Relaxed structures from a DFT study of the reaction O-HfI3* + H2S → O-HfI2(SH)* + HI (co-reactant's ligand exchange; following O-H* + HfI4 → O-HfI3* + HI; the grafted Hf is bonded to one O and one OH of the surface) on α-cristobalite SiO2(101) with 4.9 single silanols per nm²

They can include metastable forms and reference structures, such as a clean host or a free molecule. Learned potentials proposed many of the starting structures, and made any amorphous part.

A slab (H16HfI2O64SSi32), relaxed in r2SCAN+rVV10 with the first 40 atoms held:
116
Lattice="12.8567 0 0 -2.0524 12.6918 0 0 0 27.5" pbc="T T F"
H 7.08 2.814 6
H 3.353 5.987 6
H -0.375 9.16 6
H 8.755 12.333 6
H 1.73 0.184 6.474
H 10.859 3.357 6.474
H 7.132 6.53 6.474
H 3.405 9.703 6.474
O 5.86 1.102 7.332
O 2.133 4.275 7.332
O 11.262 7.448 7.332
O 7.535 10.621 7.332
Si 6.589 2.542 7.355
Si 2.862 5.715 7.355
Si -0.866 8.888 7.355
Si 8.264 12.061 7.355
Si 2.254 0.294 7.843
O 9.266 0.518 7.774
Si 11.383 3.467 7.843
O 5.539 3.691 7.774
Si 7.656 6.64 7.843
O 1.812 6.864 7.774
Si 3.929 9.813 7.843
O 10.942 10.037 7.774
O 0 2.816 7.898
O 9.129 5.989 7.898
O 5.402 9.162 7.898
O 1.675 12.335 7.898
Si 5.232 0.017 8.345
O 2.383 1.84 8.29
Si 1.505 3.19 8.345
O 11.512 5.013 8.29
Si 10.634 6.363 8.345
O 7.785 8.186 8.29
Si 6.907 9.536 8.345
O 4.058 11.358 8.29
O 7.806 2.577 8.414
O 4.078 5.75 8.414
O 0.351 8.923 8.414
O 9.48 12.096 8.414
Si 1.644 8.062 8.844
Si 9.105 1.718 8.858
O 10.408 2.672 8.865
Si 5.378 4.896 8.859
O 6.683 5.847 8.863
O 2.952 9.014 8.867
Si 10.784 11.238 8.855
O -0.775 12.198 8.861
O 5.228 0.657 9.83
O 1.525 3.834 9.819
O 10.644 7.001 9.825
O 6.974 10.168 9.825
O 1.39 7.452 10.315
O 8.906 1.152 10.364
O 5.187 4.379 10.38
O 10.633 10.663 10.356
O 0.058 2.164 11.225
O 5.509 8.475 11.192
Si 4.57 0.415 11.281
Si 0.845 3.579 11.254
O 9.239 5.312 11.262
Si 9.995 6.748 11.277
Si 6.311 9.881 11.259
O 1.724 11.695 11.258
O -0.176 4.783 11.589
O 8.965 7.941 11.626
O 5.265 11.081 11.567
O 3.59 1.63 11.675
Si 1.904 7.647 11.831
Si 9.387 1.336 11.904
Si 5.654 4.578 11.922
Si 11.089 10.879 11.899
O 3.382 7.014 11.982
O 10.866 0.744 12.131
O 7.125 3.967 12.147
O 2.057 9.214 12.183
O -0.301 10.266 12.192
O 9.458 2.89 12.322
Si 4.884 7.494 12.319
O -1.654 12.449 12.261
O 5.767 0.379 12.379
Si 12.414 1.127 12.374
O 2.003 3.598 12.376
Si 8.677 4.302 12.407
O 5.749 6.133 12.374
O 11.169 6.786 12.386
O 7.43 9.89 12.418
Si 1.263 10.606 12.373
Si -0.391 5.896 12.749
Si 5.033 12.209 12.69
O 8.356 0.489 12.84
Si 3.335 2.786 12.792
O 0.898 6.875 12.832
Si 8.785 9.065 12.789
O 10.013 10.115 12.82
O 4.606 3.781 12.858
O 4.97 8.393 13.681
O -0.229 1.826 13.829
O 1.695 11.2 13.816
O 8.878 5.004 13.861
H 4.896 10.383 13.985
O 4.669 11.334 14.077
O 2.971 2.152 14.237
H 9.778 5.021 14.213
O -0.747 5.173 14.16
O 8.661 8.386 14.245
H 0.631 1.696 14.25
H -0.375 4.3 14.328
H 8.474 7.443 14.295
H 4.454 8.179 14.473
H 3.682 1.987 14.873
Hf 2.74 11.54 15.39
I 5.958 1.308 15.919
S 3.61 9.484 16.413
H 4.893 9.896 16.357
I 0.61 11.792 17.048
